Relaxed surfaces of UYAcO6 (P3m1)

Miller indices refer to the conventional cell with roughly a = 4.0 Å, c = 9.5 Å. A slab's termination, or an adsorbate's site, needn't be the most stable one. Unless it was free, the lattice is the bulk crystal's, which may come from another functional.

A (01-11) slab (4 Ac, 24 O, 4 U and 4 Y atoms), relaxed in r2SCAN with the first 18 atoms held:
36
Lattice="3.944 0 0 -1.972 10.0315 0 0 0 27.2664" pbc="T T F"
O 0 0.267 11.111
O 0 6.505 11.274
O 1.972 2.951 11.351
U 1.972 1.139 12.007
Y 0 4.379 12.044
Ac 1.972 7.642 12.074
O 0 9.313 12.679
O 0 2.033 12.894
O 1.972 5.24 12.943
O 1.972 1.43 14.323
O 1.972 7.668 14.486
O 0 4.114 14.562
U 0 2.302 15.218
Y 1.972 5.542 15.256
Ac 0 8.805 15.285
O 0 0.444 15.891
O 1.972 3.196 16.105
O 0 6.403 16.155
O 0 9.277 7.962
O 0 1.738 8.093
O 1.972 5.2 8.07
Ac 0 6.392 8.73
U 1.972 10.005 8.85
Y 1.972 3.231 9.029
O 1.972 8.129 9.445
O 1.972 0.932 9.758
O 0 4.052 9.783
O 0 2.513 17.497
O 1.972 5.263 17.678
O 0 9.006 17.706
U 1.972 3.484 18.37
Y 0 6.704 18.394
Ac 1.972 9.983 18.611
O 1.972 7.59 19.123
O 0 4.336 19.213
O 1.972 1.764 19.268

A (0001) slab (2 Ac, 12 O, 2 U and 2 Y atoms), relaxed in r2SCAN with the first 7 atoms held:
18
Lattice="3.944 0 0 -1.972 3.4156 0 0 0 32.9067" pbc="T T F"
O 0 2.277 12.576
O 0 0 13.965
Y 0 2.277 15.071
O 1.972 1.139 15.575
O 0 2.277 17.332
Ac 1.972 1.139 18.129
O 0 0 19.494
O 0 2.277 7.972
Ac 1.972 1.139 8.695
O 0 0 10.076
O 1.972 1.139 11.502
U 0 0 12.029
O 1.972 1.139 20.959
U 0 0 21.462
O 0 2.277 22.049
O 0 0 23.377
Y 0 2.277 24.437
O 1.972 1.139 24.953

A (11-22) slab (6 Ac, 36 O, 6 U and 6 Y atoms), relaxed in r2SCAN with the first 20 atoms held:
54
Lattice="6.8312 0 0 0 10.2235 0 0 0 26.4024" pbc="T T F"
O 3.416 9.696 11.225
O 0 5.334 11.539
Y 5.693 0.493 11.652
O 1.139 0.958 11.846
O 4.554 6.682 12.102
U 0 7.157 12.301
O 5.693 2.579 12.524
O 2.277 7.654 12.509
Ac 1.139 3.315 12.832
O 0 8.935 13.044
O 3.416 4.574 13.358
Y 2.277 9.956 13.471
O 4.554 0.197 13.665
O 1.139 5.921 13.922
U 3.416 6.397 14.12
O 2.277 1.818 14.343
O 5.693 6.893 14.328
Ac 4.554 2.554 14.651
O 3.416 8.174 14.864
O 0 3.813 15.177
O 6.218 9.796 7.361
O 0.316 6.979 7.781
Y 6.094 1.715 8.303
O 1.316 2.342 8.292
U 0.262 8.646 8.696
O 5.877 3.868 8.815
Ac 1.188 4.732 8.889
O 2.466 9.061 8.903
O 3.421 6.182 9.602
O 0.192 0.195 9.657
Y 2.321 1.207 9.943
O 4.597 1.618 9.967
O 1.115 7.45 10.341
O 5.547 8.323 10.416
U 3.374 7.9 10.495
O 2.294 3.41 10.66
Ac 4.603 4.119 10.828
Y 5.66 9.217 15.356
O 1.104 9.692 15.47
U 0.049 5.638 15.919
O 2.336 6.046 16.027
O 4.74 5.22 16.078
O 5.63 1.135 16.345
Ac 1.11 1.78 16.511
O 0.079 7.368 16.753
O 3.304 2.906 16.952
Y 2.327 8.47 17.009
O 4.376 9.16 17.164
O 0.968 4.488 17.514
U 3.153 4.877 17.756
O 2.136 0.215 18.09
Ac 4.29 0.968 18.315
O 2.948 6.654 18.473
O 3.902 3.961 19.232

A (11-20) slab (6 Ac, 36 O, 6 U and 6 Y atoms), relaxed in r2SCAN:
54
Lattice="6.8312 0 0 0 9.4322 0 0 0 25.6599" pbc="T T F"
O 2.23 5.127 7.806
Ac 4.456 5.881 7.75
O 0.09 7.576 7.755
O 0.006 1.928 7.882
O 2.197 0.541 8.043
O 4.739 9.024 8.027
O 4.412 3.553 8.087
U 0.023 0.023 8.172
Y 2.3 2.947 8.25
O 5.647 5.364 9.706
Ac 1.13 6.09 9.736
O 3.449 7.337 9.652
U 3.447 9.348 9.782
Y 5.65 3.042 9.864
O 5.789 0.642 10.002
O 3.407 1.874 9.983
O 1.105 3.513 9.974
O 1.139 8.772 9.953
O 4.518 8.817 11.737
O 4.598 3.588 11.805
O 2.253 5.312 11.815
Ac 4.547 6.099 11.804
O 2.247 0.421 11.888
Y 2.278 3.054 11.911
O 6.82 7.417 11.885
U 0.01 9.391 11.938
O 0.065 1.9 11.988
O 3.481 1.9 13.671
Y 5.694 3.054 13.749
U 3.426 9.391 13.722
O 5.663 0.421 13.771
O 5.668 5.312 13.844
O 3.405 7.417 13.775
O 1.182 3.588 13.855
Ac 1.131 6.099 13.856
O 1.103 8.817 13.923
O 2.373 0.642 15.658
O 6.823 1.874 15.677
O 4.52 3.513 15.686
O 4.554 8.772 15.707
Y 2.234 3.042 15.796
Ac 4.546 6.09 15.924
U 0.031 9.348 15.878
O 2.232 5.364 15.954
O 0.033 7.337 16.008
Y 5.715 2.947 17.41
U 3.439 0.023 17.488
O 5.613 0.541 17.617
O 0.996 3.553 17.573
O 1.324 9.024 17.633
O 3.422 1.928 17.778
O 5.646 5.127 17.854
Ac 1.04 5.881 17.909
O 3.506 7.576 17.905
